Relaxed structures: amorphous Sn51Ga32Ge17 oxide

A learned potential made each cell by melting and quenching, and DFT then relaxed it at 0 K.

A cell of the glass, with its volume free (Ga12Ge6O66Sn18), relaxed in r2SCAN+rVV10:
102
Lattice="10.7795 0 0 0 10.7795 0 0 0 10.7795" pbc="T T T"
Sn 5.242 2.582 0.171
O 1.407 4.325 0.297
Ge 7.804 7.968 0.306
O 7.417 6.216 0.414
O 9.58 8.007 0.731
O 9.544 4.793 0.817
O 2.478 8.093 0.82
O 4.09 10.588 0.865
O 0.952 10.699 0.895
O 8.502 0.247 1.012
O 10.175 2.261 0.962
O 7.099 2.518 1.005
Sn 2.348 6.075 1.001
O 6.698 9.113 1.063
Ge 0.094 3.813 1.396
O 4.422 6.095 1.458
Sn 2.627 9.749 1.949
Sn 10.209 0.556 2.074
O 4.614 2.928 2.1
Ga 8.371 5.409 2.082
O 6.791 4.593 2.488
O 0.819 6.304 2.505
Ga 7.473 10.2 2.461
Ga 10.226 7.919 2.598
O 8.362 7.125 2.739
O 0.989 3.466 2.899
O 9.391 9.694 2.902
O 2.91 0.682 3.049
O 6.06 0.686 2.959
Sn 6.713 2.607 3.034
O 3.107 4.828 3.142
O 1.099 8.986 3.118
Sn 5.096 5.317 3.221
Sn 2.864 2.672 3.308
O 4.121 9.073 3.288
O 8.525 1.797 3.421
O 9.366 4.534 3.47
O 0.32 0.912 3.823
O 7.091 9.371 4.129
Sn 1.42 5.43 4.23
Sn 4.598 0.079 4.274
O 5.652 6.919 4.257
O 5.629 3.75 4.514
Sn 7.825 7.553 4.645
O 9.981 7.851 4.62
Sn 0.114 9.701 4.766
Ga 9.724 1.75 4.868
O 3.867 1.896 4.925
Ga 4.213 7.981 4.914
O 2.191 3.799 5.216
Ge 9.097 4.653 5.193
O 2.654 6.788 5.2
O 9.345 0.004 5.488
O 7.932 5.833 5.612
O 0.025 4.953 5.689
O 3.709 9.664 5.657
O 6.014 0.435 5.782
Ga 7.628 10.296 5.826
O 8.683 3.096 5.951
Sn 4.469 3.334 6.212
O 0.186 2.113 6.332
O 1.044 10.024 6.418
O 7.587 8.5 6.465
O 4.323 5.185 6.692
Ge 1.182 3.634 6.773
O 4.634 7.626 6.878
Ge 3.113 6.395 7.007
O 7.983 0.785 7.435
O 2.734 2.884 7.434
Sn 2.708 9.758 7.393
O 5.681 2.818 7.642
O 1.716 5.256 7.605
O 2.17 7.74 7.712
O 3.978 0.641 7.793
Sn 6.033 0.901 7.831
Sn 9.46 2.112 7.819
Sn 6.428 7.796 7.96
O 6.709 5.878 8.203
O 0.186 3.464 8.37
O 6.029 9.726 8.427
O 1.606 0.628 8.688
Ge 2.94 1.733 8.737
O 9.609 5.842 8.989
Ga 0.609 5.086 9.215
O 8.294 3.068 9.283
O 0.488 8.97 9.298
O 3.369 9.349 9.278
O 8.215 8.208 9.364
O 9.722 0.94 9.464
Sn 7.817 4.998 9.532
Ga 2.217 7.919 9.645
Ga 10.051 7.618 9.665
O 5.928 0.965 9.925
O 3.291 6.176 9.891
O 5.633 7.731 9.937
Ga 0.407 10.688 9.879
O 3.398 2.477 10.215
O 5.841 4.372 10.219
O 0.876 6.641 10.208
Sn 5.149 9.723 10.281
Ga 5.054 6.039 10.452
Ga 8.502 1.791 10.741

A cell of the glass, with its volume free (Ga10Ge6O63Sn18), relaxed in r2SCAN+rVV10:
97
Lattice="10.581 0 0 0 10.581 0 0 0 10.581" pbc="T T T"
O 6.183 2.289 0.025
Sn 8.649 8.053 0.003
O 8.785 2.154 0.075
O 4.384 6.132 0.259
O 1.737 6.776 0.343
O 10.537 8.834 0.403
O 2.89 1.6 0.54
O 3.015 9.106 0.602
Ge 7.557 3.393 0.671
Sn 4.223 0.167 1.113
O 1.161 3.765 1.14
O 9.113 4.302 1.123
Sn 6.149 6.359 1.27
Ga 3.272 7.351 1.307
O 8.454 9.878 1.37
O 6.166 10.553 1.433
O 0.318 1.112 1.53
Ga 10.066 2.693 1.59
O 8.105 6.946 1.643
Sn 2.743 2.945 2.116
Ga 10.234 10.084 2.052
O 7.452 2.507 2.211
O 4.912 7.606 2.25
O 4.534 2.199 2.371
O 3.467 4.815 2.393
O 6.64 4.96 2.715
Sn 8.998 5.444 2.739
O 0.221 6.263 2.687
Ga 7.244 10.387 2.943
O 3.9 10.072 2.986
O 2.473 7.292 3.121
O 1.171 9.5 3.119
O 9.953 3.594 3.374
Sn 6.017 3.064 3.468
O 9.532 8.536 3.479
O 8.855 0.578 3.59
Ge 0.618 7.762 3.555
O 1.81 2.008 3.665
Ge 3.065 5.752 3.821
Ga 4.802 8.411 3.89
O 6.694 8.88 4.039
O 6.266 1.06 4.108
Sn 2.467 0.004 4.338
O 8.484 6.106 4.549
O 4.432 6.586 4.665
Ga 8.224 7.975 4.671
O 2.127 4.689 4.788
O 7.675 3.171 4.927
Sn 0.666 3.328 4.851
O 4.825 3.872 4.898
Ge 8.448 1.548 4.982
O 0.835 7.502 5.282
O 3.661 1.222 5.398
O 4.13 9.315 5.362
Sn 5.461 0.236 5.796
O 9.968 1.939 5.821
Ga 8.352 4.67 5.859
Ga 5.187 5.457 5.904
O 1.207 10.296 5.917
O 7.609 0.405 6.047
O 10.25 4.628 6.157
Sn 3.64 2.97 6.426
O 8.624 8.494 6.41
O 1.639 2.683 6.524
O 6.887 5.619 6.471
Sn 0.068 8.682 6.662
O 5.538 2.051 6.754
O 3.704 5.001 6.956
Ga 0.587 1.004 7.178
O 6.145 9.552 7.383
Ge 7.974 10.147 7.611
O 9.795 10.364 7.608
O 8.384 4.022 7.826
Sn 10.365 3.933 8.046
O 5.597 6.795 8.241
O 0.636 7.78 8.273
O 3.57 2.213 8.386
O 7.368 1.122 8.561
O 5.538 4.196 8.575
Sn 7.172 5.506 8.568
Sn 5.578 2.149 8.731
O 0.475 2.203 8.734
O 1.743 10.522 8.758
Sn 3.996 5.689 8.882
O 3.395 7.831 8.852
O 8.536 6.839 9.018
Sn 5.266 8.662 9.027
O 8.029 9.534 9.345
Ga 2.16 1.601 9.429
O 2.529 4.475 9.455
O 10.48 5.124 9.562
O 4.961 0.008 9.71
Sn 1.618 8.702 9.7
Sn 7.522 0.557 10.554
O 6.93 4.93 10.564
Ge 1.321 5.122 10.551
O 6.432 7.978 10.56

A cell of the glass, with its volume free (Ga12Ge6O66Sn18), relaxed in r2SCAN+rVV10:
102
Lattice="10.6506 0 0 0 10.6506 0 0 0 10.6506" pbc="T T T"
O 8.535 5.824 0.389
O 2.396 1.906 0.52
Sn 3.796 3.396 0.602
O 7.82 1.457 0.659
O 2.001 4.416 0.716
Sn 6.634 5.353 0.666
O 3.296 7.263 0.667
O 10.502 0.41 0.815
O 4.872 9.518 0.785
O 5.404 2.157 0.926
O 10.154 3.072 0.87
Ga 1.687 6.271 0.859
Sn 6.835 9.06 1.392
O 4.811 4.985 1.471
Ga 1.182 2.954 1.598
O 8.849 8.72 1.625
O 2.052 10.057 1.577
O 0.413 7.578 1.661
O 6.192 7.144 1.751
O 7.411 4.052 2.029
Sn 0.159 9.533 2.114
Ga 3.756 10.057 2.168
Sn 6.844 2.049 2.364
Sn 4.25 6.862 2.438
O 10.334 5.208 2.61
O 3.4 3.16 2.706
O 6.545 10.628 2.69
O 2.413 6.141 2.751
O 1.081 1.991 3.196
O 8.588 2.234 3.399
O 4.153 8.67 3.418
O 4.126 0.581 3.549
Sn 8.865 4.272 3.462
Sn 0.645 6.678 3.649
O 9.81 10.283 3.682
Ga 4.44 4.091 3.924
O 1.222 8.632 3.881
Ga 2.805 1.839 4.066
O 5.974 2.962 4.054
O 6.9 8.293 4.113
O 5.071 5.912 4.171
Sn 10.18 1.483 4.392
Sn 5.695 10.161 4.57
O 7.694 5.282 4.687
O 9.564 7.335 4.708
Ga 8.712 9.09 4.717
Ge 6.627 6.643 4.867
O 10.119 3.446 4.959
O 1.253 5.419 5.013
O 7.631 10.639 5.104
O 1.887 0.54 5.197
O 3.418 3.206 5.262
Sn 2.513 9.16 5.28
O 2.885 7.29 5.768
Ga 6.258 2.632 5.866
O 5.451 1.004 6.018
O 4.381 9.462 5.988
Ge 0.587 4.363 6.171
O 10.05 0.929 6.319
O 7.114 7.257 6.456
O 7.912 2.388 6.597
O 9.191 9.142 6.571
O 1.249 2.828 6.838
Sn 9.373 7.092 6.788
O 9.785 5.039 6.952
Sn 8.247 0.311 7.076
O 1.579 9.542 7.117
Sn 1.189 0.848 7.243
O 5.24 3.389 7.194
Ge 3.008 6.471 7.279
Sn 3.262 3.235 7.371
O 2.125 4.934 7.369
O 4.685 5.955 7.368
O 0.575 7.225 7.412
O 7.156 4.972 7.578
O 6.741 9.771 7.589
O 3.151 1.226 7.715
Ga 8.511 3.818 7.673
Sn 4.845 10.599 7.689
Ge 5.621 4.752 8.436
Sn 6.652 7.848 8.439
Ge 1.225 8.449 8.532
O 8.573 7.156 8.612
O 4.83 8.744 8.644
O 2.634 7.336 8.802
O 8.152 1.126 8.965
O 0.483 1.08 9.094
O 5.32 1.118 9.205
O 9.451 3.407 9.175
O 4.007 3.974 9.264
O 2.425 9.713 9.544
O 5.9 6.218 9.607
O 10.625 8.91 9.688
O 6.604 3.699 9.831
Ge 6.645 1.869 10.006
Ga 3.762 8.546 10.109
Ga 9.585 1.643 10.218
O 0.274 6.129 10.225
O 7.417 8.632 10.198
Ga 1.542 0.36 10.545
Ga 9.917 4.608 10.496
Sn 9.358 7.613 10.507

A cell of the glass, with its volume free (Ga12Ge6O66Sn18), relaxed in r2SCAN+rVV10:
102
Lattice="10.6925 0 0 0 10.6925 0 0 0 10.6925" pbc="T T T"
O 2.787 0.643 0.169
O 2.365 3.577 0.257
O 2.217 6.164 0.271
O 5.21 4.746 0.51
Ga 6.781 5.734 0.489
O 3.77 8.677 0.582
O 8.811 2.806 0.67
Ga 2.044 7.93 0.665
O 9.602 10.409 0.679
O 6.007 2.198 0.835
O 6.77 7.548 0.839
Sn 8.509 8.692 0.943
Sn 0.943 10.63 0.932
Sn 7.908 1.054 1.031
O 9.878 7.244 0.968
O 10.364 4.854 1.25
O 6.875 9.994 1.358
Sn 1.63 4.774 1.733
Sn 5.333 8.643 1.778
O 1.116 8.803 1.961
Ga 9.047 3.955 2.142
O 7.436 4.976 2.113
Sn 5.095 3.633 2.257
O 3.493 4.919 2.466
O 8.849 1.071 2.803
O 0.913 0.601 2.9
O 9.106 8.758 2.873
O 3.587 2.198 2.982
Ga 10.561 7.534 3.043
O 1.318 6.293 3.102
O 5.265 7.191 3.071
O 0.856 3.535 3.225
O 4.59 9.951 3.198
O 6.325 2.086 3.339
Ga 4.862 1.06 3.646
Ga 1.806 2.018 3.753
O 8.594 3.595 3.93
O 9.6 5.934 3.878
Sn 9.963 10.315 3.911
O 5.534 4.655 3.954
Sn 7.477 5.378 4.177
Sn 3.995 6.097 4.158
Sn 8.008 1.747 4.511
O 3.087 7.892 4.591
O 0.283 8.734 4.596
Sn 0.589 5.068 4.673
O 7.964 10.345 4.764
Ge 4.099 9.426 4.892
O 2.631 4.771 4.984
O 9.999 1.321 5.128
O 7.48 7.133 5.061
O 4.81 0.577 5.398
O 1.907 1.899 5.614
O 2.66 10.124 5.622
O 5.297 8.702 5.902
O 7.005 4.802 6.127
Sn 1.683 8.379 6.095
Sn 7.268 8.975 6.051
O 4.469 6.092 6.25
O 0.902 6.515 6.163
O 0.283 3.9 6.281
O 7.44 2.048 6.362
Ga 3.409 1.205 6.496
O 4.373 3.025 6.644
Ga 3.388 4.603 6.663
O 8.966 8.198 6.804
Sn 0.154 1.914 6.883
Ga 6.19 3.371 6.871
Ga 7.924 6.374 6.87
O 9.167 5.33 7.488
O 0.873 9.443 7.508
O 6.989 10.436 7.523
O 6.635 7.479 7.565
O 9.572 0.28 7.704
Ge 4.83 7.29 7.67
O 3.155 8.095 7.681
Sn 0.374 5.398 7.781
Ge 8.02 1.257 8.005
O 3.026 0.65 8.221
O 9.263 2.612 8.234
O 2.39 5.049 8.159
O 1.353 2.576 8.343
Sn 9.902 8.954 8.361
O 6.547 2.59 8.561
O 4.898 5.9 8.859
O 5.111 8.622 9.016
O 10.574 7.053 9.1
Ga 6.613 9.71 9.195
Sn 3.4 9.701 9.312
O 3.999 2.83 9.424
O 0.046 4.574 9.608
O 8.273 8.794 9.601
O 5.17 0.211 9.783
O 7.651 0.73 9.755
Ge 5.484 1.93 9.825
Ge 2.279 2.008 9.769
Ga 10.017 2.889 9.899
Sn 3.547 4.929 9.89
O 8.179 5.485 10.089
O 1.495 9.221 10.074
Ge 9.831 5.951 10.413
O 0.564 1.678 10.571

A cell of the glass, with its volume free (Ga10Ge6O63Sn18), relaxed in r2SCAN+rVV10:
97
Lattice="10.6889 0 0 0 10.6889 0 0 0 10.6889" pbc="T T T"
O 5.297 3.066 0.064
O 1.438 8.778 0.166
O 7.811 4.948 0.323
Ga 10.414 9.11 0.464
O 9.576 2.069 0.57
Ga 5.966 4.741 0.564
Sn 3.766 1.764 0.719
Ge 0.884 2.818 0.801
O 10.54 4.356 0.842
O 9.007 7.994 1.004
O 1.782 1.119 1.115
O 2.675 3.489 1.173
Ga 4.516 7.596 1.245
Sn 6.028 10.275 1.329
O 4.92 5.811 1.603
Sn 8.609 3.48 1.657
O 2.747 7.061 1.862
O 10.244 10.07 2.054
O 4.879 9.027 2.22
O 4.899 1.174 2.305
Sn 3.228 5.049 2.32
O 6.719 4.091 2.403
O 0.485 2.645 2.591
O 7.49 9.863 2.674
O 7.673 1.811 2.841
Sn 0.844 0.592 2.955
Sn 8.746 8.28 2.954
O 9.175 4.498 3.295
O 1.557 5.435 3.321
O 7.461 6.847 3.276
Sn 5.824 2.527 3.451
O 4.23 3.854 3.598
Ga 0.284 4.208 3.596
Sn 2.013 7.536 3.643
O 10.607 7.657 3.636
Ga 8.217 0.357 3.97
O 3.972 7.366 4.118
O 1.724 9.697 4.05
O 9.972 1.062 4.242
Sn 7.465 5.169 4.265
O 8.908 9.317 4.696
O 1.718 1.472 4.771
O 6.794 3.335 5.024
O 4.57 1.999 5.236
O 0.33 3.639 5.306
O 5.724 5.562 5.275
Sn 0.065 8.859 5.374
Sn 3.262 0.484 5.549
O 7.097 0.478 5.512
Ge 4.927 7.143 5.523
O 4.593 9.771 5.532
O 2.934 5.278 5.635
O 1.592 7.602 5.621
Ge 0.05 1.803 5.73
Sn 4.385 3.996 5.82
O 6.421 8.101 5.843
O 8.608 5.796 5.905
O 9.014 2.607 6.198
O 0.03 10.654 6.459
Ge 6.062 9.873 6.646
Sn 7.142 2.079 6.811
Sn 9.847 4.397 6.819
Ga 8.022 7.478 6.814
Ga 2.211 6.387 6.959
O 9.779 8.205 7.046
O 4.301 6.793 7.165
O 0.64 2.289 7.365
O 5.851 3.518 7.428
O 2.842 0.649 7.521
O 7.572 9.343 7.544
O 5.716 0.786 7.578
O 0.776 5.304 7.588
O 3.266 3.627 7.676
Sn 9.352 10.106 7.818
O 5.055 9.189 8.132
Ge 2.157 2.316 8.248
O 1.958 7.761 8.193
O 8.45 1.214 8.276
O 7.265 6.779 8.364
O 9.25 4.251 8.683
Ga 4.392 0.151 8.791
Ga 4.744 3.627 8.949
Sn 5.311 7.29 8.877
O 3.544 1.941 9.403
Sn 0.187 5.054 9.579
O 5.191 5.335 9.559
O 9.989 6.869 9.636
O 1.153 3.005 9.686
O 9.742 10.173 9.763
Ge 2.104 7.503 9.89
Ga 8.627 0.993 10.13
Sn 8.14 6.808 10.249
O 3.848 7.77 10.19
O 1.916 5.789 10.25
O 7.002 0.555 10.674
O 6.366 7.696 10.676
O 4.412 10.663 10.654

A cell of the glass, with its volume free (Ga12Ge6O66Sn18), relaxed in r2SCAN+rVV10:
102
Lattice="10.6706 0 0 0 10.6706 0 0 0 10.6706" pbc="T T T"
O 2.384 3.577 0.046
O 6.077 3.849 0.219
O 7.147 6.506 0.21
Sn 2.995 5.522 0.253
O 0.146 2.223 0.428
O 4.64 6.664 0.441
O 6.105 0.491 0.46
Sn 0.427 0.148 0.552
O 3.905 1.563 0.673
Ge 0.497 7.427 0.886
Ga 4.452 10.363 0.949
Ga 5.774 2.207 1.042
Sn 7.919 10.5 0.97
Ga 6.018 5.435 1.245
O 1.246 9.047 1.216
O 7.906 1.991 1.418
Sn 9.454 3.395 1.419
O 5.796 8.794 1.567
Ga 1.76 2.689 1.664
O 2 6.492 1.712
O 4.224 4.656 1.767
O 8.07 4.72 2.123
O 9.539 10.052 2.11
O 1.345 0.889 2.165
O 0.613 4.104 2.262
O 10.228 7.001 2.371
O 3.784 10.353 2.689
O 5.656 2.117 2.95
O 6.07 6.138 2.996
Ge 6.018 7.924 3.047
O 3.013 2.731 3.132
O 7.236 10.504 3.059
O 9.534 2.402 3.337
Sn 0.889 5.884 3.282
Sn 1.797 9.979 3.304
Ge 3.774 4.3 3.388
O 7.753 7.87 3.504
Sn 7.555 1.796 3.679
Ga 4.141 1.217 3.817
Sn 8.051 5.761 3.829
O 1.936 8.062 3.848
Sn 8.841 9.598 4.055
O 2.677 5.538 4.161
O 4.851 8.232 4.336
O 9.985 5.316 4.434
O 4.971 4.169 4.598
O 0.149 9.967 4.561
O 2.582 0.559 4.746
O 7.803 3.61 4.77
Sn 10.147 3.348 5.037
O 8.292 0.631 5.233
O 5.255 0.689 5.344
O 1.421 3.354 5.319
Sn 3.042 7.441 5.318
O 9.272 8.171 5.554
Ga 5.277 9.542 5.7
O 7.419 6.011 5.767
O 10.364 1.628 6.186
Ga 4.035 4.238 6.16
O 6.906 9.116 6.204
Sn 1.793 1.623 6.308
O 1.29 7.391 6.425
O 3.662 2.512 6.499
O 3.694 5.993 6.495
Sn 0.117 9.124 6.479
O 3.809 8.848 6.602
Sn 7.496 4.158 6.734
Ga 7.768 7.622 6.695
O 9.479 4.077 6.873
Ge 8.815 1.095 7.071
Ga 5.231 1.59 7.117
O 7.118 2.029 7.089
O 1.553 10.396 7.131
O 5.568 4.3 7.214
O 9.21 10.068 7.528
O 0.923 5.145 7.985
O 3.963 0.555 8.109
Ga 4.347 6.597 8.082
O 1.594 2.474 8.24
Ge 1.155 6.84 8.301
O 8.642 7.239 8.278
O 5.884 7.435 8.325
O 0.361 8.463 8.486
Sn 2.908 9.592 8.49
O 9.253 1.993 8.584
Sn 10.518 3.528 8.65
O 2.837 7.55 8.615
O 7.395 4.71 8.746
O 5.066 2.484 8.94
Ge 5.726 4.117 9.102
O 4.146 5.057 9.164
Ga 9.182 8.884 9.213
Sn 3.119 1.973 9.517
Ga 8.576 6.057 9.808
O 1.993 0.216 9.885
O 1.285 6.462 10.145
O 7.466 9.201 10.073
O 4.242 9.291 10.102
Sn 5.888 8.021 10.25
O 9.486 10.493 10.209
O 9.63 4.515 10.259
O 9.67 7.55 10.569
